Relaxed structures: I4/mmm In(001) on I4/mcm Ni2B(211)

10 cells of In(001) on 4 of Ni2B(211), with [120] along [11-3]; the film is strained by −1.7% and −3.0% in the plane and +5.2% along its normal. The learned potential PET-MAD placed the film on the substrate, for up to three pairs of terminations. DFT then relaxed up to 6 Å on each side of the interface, with the rest of the substrate held and the rest of the film rigid, and the same atoms of each slab alone.

The interface (B48In50Ni96), relaxed in r2SCAN+rVV10:
194
Lattice="3.2477 6.4157 0 -13.0074 6.4157 0 0 0 35.84" pbc="T T F"
B -3.186 3.022 6.852
B 0.878 3.022 6.852
B -8.065 9.438 6.852
B -4.002 9.438 6.852
Ni -9.295 6.128 6.969
Ni -5.231 6.128 6.969
Ni -1.167 6.128 6.969
Ni 2.897 6.128 6.969
Ni -2.299 1.215 7.145
Ni -5.222 3.356 7.082
Ni -1.158 3.356 7.082
Ni -11.243 7.631 7.145
Ni -7.179 7.631 7.145
Ni -3.116 7.631 7.145
Ni -10.102 9.772 7.082
Ni -6.038 9.772 7.082
B -0.218 1.644 7.428
B -9.162 8.059 7.428
B -5.098 8.059 7.428
B -1.034 8.059 7.428
Ni -7.277 4.943 7.459
Ni -3.213 4.943 7.459
Ni 0.851 4.943 7.459
Ni -8.093 11.359 7.459
B -10.333 6.392 8.62
B -6.269 6.392 8.62
B -2.205 6.392 8.62
B 1.859 6.392 8.62
Ni -3.292 2.978 8.856
Ni 0.771 2.978 8.856
Ni -8.172 9.394 8.856
Ni -4.109 9.394 8.856
Ni -5.281 4.588 9.101
Ni -1.217 4.588 9.101
Ni -12.32 6.729 9.098
Ni -8.257 6.729 9.098
Ni -4.193 6.729 9.098
Ni -0.129 6.729 9.098
Ni -10.161 11.004 9.101
Ni -6.097 11.004 9.101
Ni -1.283 1.928 9.422
Ni -10.227 8.344 9.422
Ni -6.163 8.344 9.422
Ni -2.099 8.344 9.422
B -7.315 4.933 9.553
B -3.251 4.933 9.553
B 0.812 4.933 9.553
B -8.131 11.348 9.553
B -4.361 3.385 10.576
B -0.297 3.385 10.576
B -9.241 9.8 10.576
B -5.177 9.8 10.576
Ni -10.354 6.353 10.717
Ni -6.29 6.353 10.717
Ni -2.226 6.353 10.717
Ni 1.838 6.353 10.717
Ni -6.37 3.708 11.04
Ni -2.306 3.708 11.04
Ni 1.758 3.708 11.04
Ni -7.186 10.124 11.04
Ni 0.68 1.579 11.06
Ni -8.264 7.995 11.06
Ni -4.2 7.995 11.06
Ni -0.136 7.995 11.06
Ni -8.348 5.339 11.369
Ni -4.284 5.339 11.369
Ni -0.22 5.339 11.369
Ni -9.164 11.754 11.369
B -1.357 1.884 11.528
B -10.301 8.3 11.528
B -6.237 8.3 11.528
B -2.173 8.3 11.528
B -11.383 6.791 12.503
B -7.32 6.791 12.503
B -3.256 6.791 12.503
B 0.808 6.791 12.503
Ni -4.394 3.338 12.677
Ni -0.336 3.337 12.672
Ni -9.28 9.752 12.67
Ni -5.212 9.754 12.672
Ni -0.412 0.69 12.987
Ni -6.373 4.973 13.006
Ni -2.311 4.973 13.007
Ni 1.749 4.978 12.999
Ni -9.355 7.104 12.983
Ni -5.291 7.1 12.979
Ni -1.229 7.107 12.989
Ni -7.196 11.395 13.002
Ni -2.386 2.323 13.338
Ni -11.332 8.735 13.334
Ni -7.274 8.74 13.324
Ni -3.2 8.743 13.333
B -8.377 5.288 13.453
B -4.311 5.283 13.456
B -0.255 5.287 13.457
B -9.203 11.7 13.46
B -10.308 10.186 14.447
B -6.253 10.188 14.442
B -5.428 3.754 14.487
B -1.369 3.757 14.483
Ni -11.444 6.747 14.629
Ni -7.376 6.753 14.622
Ni -3.316 6.754 14.618
Ni 0.74 6.752 14.627
Ni 0.67 4.074 14.943
Ni -5.326 8.379 14.948
Ni -0.428 1.957 14.98
Ni -7.45 4.098 14.963
Ni -3.39 4.087 14.972
Ni -9.391 8.364 14.978
Ni -1.234 8.372 14.992
Ni -8.281 10.508 14.958
Ni -9.441 5.722 15.18
Ni -5.379 5.705 15.179
Ni -1.32 5.706 15.19
Ni 2.747 5.721 15.193
B -7.338 8.681 15.444
B -3.237 8.705 15.435
B -2.438 2.276 15.461
B -11.414 8.669 15.478
B -12.478 7.119 16.394
B -8.445 7.109 16.396
B -4.375 7.131 16.369
B -0.3 7.113 16.444
Ni -10.369 10.169 16.538
Ni -6.307 10.174 16.534
Ni -5.468 3.772 16.642
Ni -1.412 3.772 16.618
Ni -1.467 1.036 16.944
Ni 0.606 5.353 16.925
Ni -7.537 5.341 17.018
Ni -3.447 5.383 16.968
Ni -10.444 7.467 17.004
Ni -6.371 7.489 16.969
Ni -2.325 7.502 16.96
Ni -4.328 9.036 17.101
Ni -8.358 11.713 17.061
Ni -3.455 2.559 17.233
B -9.544 5.687 17.166
B -5.476 5.706 17.153
B -1.391 5.723 17.175
B 2.633 5.655 17.18
Ni -8.374 8.987 17.194
Ni 0.591 2.585 17.28
In -12.279 6.867 19.021
In -8.028 7.067 19.022
In -4.478 7.289 18.969
In -10.294 9.36 18.997
In -7.088 10.337 19.003
In -1.552 2.466 19.07
In -6.985 3.973 19.185
In -3.945 4.288 19.21
In 0.295 4.815 19.346
In -1.28 7.547 19.283
In -9.011 8.19 21.728
In -10.798 10.769 21.717
In -5.178 3.068 21.836
In -2.531 5.113 21.82
In -7.094 5.698 21.752
In -11.637 6.412 21.84
In 0.25 6.922 21.824
In -6.447 10.226 21.829
In -0.542 2.594 21.893
In -4.566 7.649 21.864
In -0.716 0.362 24.309
In -2.668 2.928 24.309
In -7.219 3.569 24.309
In -0.068 4.853 24.309
In -4.62 5.494 24.309
In -9.171 6.136 24.309
In -2.02 7.419 24.309
In -6.572 8.06 24.309
In -11.123 8.702 24.309
In -8.524 10.627 24.309
In -0.392 2.601 26.745
In -4.944 3.242 26.745
In 2.208 4.525 26.745
In -2.344 5.167 26.745
In -6.896 5.809 26.745
In -11.447 6.45 26.745
In 0.256 7.092 26.745
In -4.296 7.733 26.745
In -8.848 8.375 26.745
In -6.248 10.3 26.745
In -0.716 0.359 29.186
In -2.668 2.925 29.186
In -7.22 3.567 29.186
In -0.068 4.85 29.186
In -4.62 5.492 29.186
In -9.172 6.133 29.186
In -2.02 7.416 29.186
In -6.572 8.058 29.186
In -11.124 8.7 29.186
In -8.524 10.624 29.186

The strained slab of I4/mmm In(001) alone (In50), relaxed in r2SCAN+rVV10:
50
Lattice="3.2477 6.4157 0 -13.0074 6.4157 0 0 0 23.04" pbc="T T F"
In -2.85 2.923 6.644
In -0.25 4.848 6.644
In -4.802 5.489 6.644
In -9.354 6.131 6.644
In 2.349 6.772 6.644
In -2.202 7.414 6.644
In -6.754 8.056 6.644
In -11.306 8.697 6.644
In -4.154 9.98 6.644
In -8.706 10.622 6.644
In -0.574 2.6 9.085
In -5.126 3.242 9.085
In 2.026 4.525 9.085
In -2.526 5.167 9.085
In -7.078 5.808 9.085
In -11.63 6.45 9.085
In 0.074 7.091 9.085
In -4.478 7.733 9.085
In -9.03 8.374 9.085
In -6.43 10.299 9.085
In -2.849 2.923 11.518
In -0.249 4.848 11.518
In -4.801 5.489 11.518
In -9.352 6.131 11.518
In 2.351 6.773 11.518
In -2.201 7.414 11.518
In -6.753 8.056 11.518
In -11.304 8.697 11.518
In -4.153 9.98 11.518
In -8.705 10.622 11.518
In -0.573 2.596 13.955
In -5.125 3.238 13.955
In 2.027 4.521 13.955
In -2.525 5.162 13.955
In -7.077 5.804 13.955
In -11.629 6.445 13.955
In 0.075 7.087 13.955
In -4.477 7.729 13.955
In -9.029 8.37 13.955
In -6.429 10.295 13.955
In -2.849 2.921 16.396
In -0.249 4.846 16.396
In -4.801 5.487 16.396
In -9.353 6.129 16.396
In 2.35 6.77 16.396
In -2.201 7.412 16.396
In -6.753 8.053 16.396
In -11.305 8.695 16.396
In -4.153 9.978 16.396
In -8.705 10.62 16.396
